Relaxed structures from a DFT study of the bcc W(110) / 4 atomic planes of bcc Mo(110) / bcc W(110) junction

They can include metastable forms and reference structures, such as a clean host or a free molecule. Learned potentials proposed many of the starting structures, and made any amorphous part.

The stack (Mo16W40), relaxed in r2SCAN under constraints:
56
Lattice="5.4783 0 0 -1.8261 5.165 0 0 0 43" pbc="T T F"
W 0.913 1.291 6.5
W 3.652 1.291 6.5
W 0 3.874 6.5
W 2.739 3.874 6.5
W 0 0 8.744
W 2.739 0 8.744
W -0.913 2.583 8.744
W 1.826 2.583 8.744
W 0.913 1.291 10.992
W 3.652 1.291 10.992
W 0 3.874 10.992
W 2.739 3.874 10.992
W 0 0 13.234
W 2.739 0 13.234
W -0.913 2.582 13.234
W 1.826 2.582 13.234
W 0.913 1.291 15.48
W 3.652 1.291 15.48
W 0 3.873 15.48
W 2.739 3.873 15.48
Mo 0 0 17.711
Mo 2.739 0 17.711
Mo -0.913 2.582 17.711
Mo 1.826 2.582 17.711
Mo 0.913 1.291 19.938
Mo 3.653 1.291 19.938
Mo 0 3.873 19.938
Mo 2.74 3.873 19.938
Mo -0.912 2.582 22.163
Mo 1.827 2.582 22.163
Mo -1.826 5.164 22.163
Mo 0.914 5.164 22.163
Mo 0.914 1.291 24.39
Mo 3.653 1.291 24.39
Mo 0.001 3.873 24.39
Mo 2.74 3.873 24.39
W 0.001 0 26.621
W 2.74 0 26.621
W -0.912 2.582 26.621
W 1.827 2.582 26.621
W 0.914 1.291 28.867
W 3.653 1.291 28.867
W 0.001 3.873 28.867
W 2.74 3.873 28.867
W 0.001 0 31.11
W 2.74 0 31.11
W -0.912 2.582 31.11
W 1.827 2.582 31.11
W 0.914 1.291 33.357
W 3.653 1.291 33.357
W 0.001 3.874 33.357
W 2.74 3.874 33.357
W 0.001 0 35.602
W 2.74 0 35.602
W -0.913 2.582 35.602
W 1.827 2.582 35.602

One of the parted halves (Mo16W20), relaxed in r2SCAN with the first 8 atoms held:
36
Lattice="5.4783 0 0 -1.8261 5.165 0 0 0 43" pbc="T T F"
W 0.913 1.291 6.5
W 3.652 1.291 6.5
W 0 3.874 6.5
W 2.739 3.874 6.5
W 0 0 8.744
W 2.739 0 8.744
W -0.913 2.583 8.744
W 1.826 2.583 8.744
W 0.913 1.293 10.991
W 3.652 1.293 10.991
W 0 3.875 10.991
W 2.739 3.875 10.991
W 0 0.002 13.232
W 2.74 0.002 13.232
W -0.913 2.585 13.232
W 1.827 2.585 13.232
W 0.913 1.295 15.476
W 3.653 1.294 15.476
W 0 3.877 15.476
W 2.739 3.877 15.476
Mo 0 0.004 17.705
Mo 2.74 0.005 17.705
Mo -0.913 2.587 17.705
Mo 1.826 2.587 17.704
Mo 0.914 1.297 19.93
Mo 3.653 1.297 19.93
Mo 0 3.879 19.93
Mo 2.74 3.88 19.93
Mo 0.001 0.007 22.167
Mo 2.74 0.007 22.167
Mo -0.912 2.589 22.167
Mo 1.827 2.59 22.167
Mo 0.914 1.3 24.277
Mo 3.653 1.298 24.277
Mo 0.002 3.881 24.277
Mo 2.741 3.882 24.277

One of the parted halves (W20), relaxed in r2SCAN with the first 8 atoms held:
20
Lattice="5.4783 0 0 -1.8261 5.165 0 0 0 43" pbc="T T F"
W 0.914 1.291 33.357
W 3.653 1.291 33.357
W 0.001 3.874 33.357
W 2.74 3.874 33.357
W 0.001 0 35.602
W 2.74 0 35.602
W -0.913 2.582 35.602
W 1.827 2.582 35.602
W 0.001 0.003 26.692
W 2.741 0.004 26.692
W -0.911 2.586 26.692
W 1.828 2.586 26.692
W 0.915 1.294 28.861
W 3.654 1.294 28.861
W 0.001 3.877 28.861
W 2.741 3.877 28.861
W 0.001 0.002 31.11
W 2.74 0.001 31.11
W -0.912 2.584 31.11
W 1.827 2.584 31.11
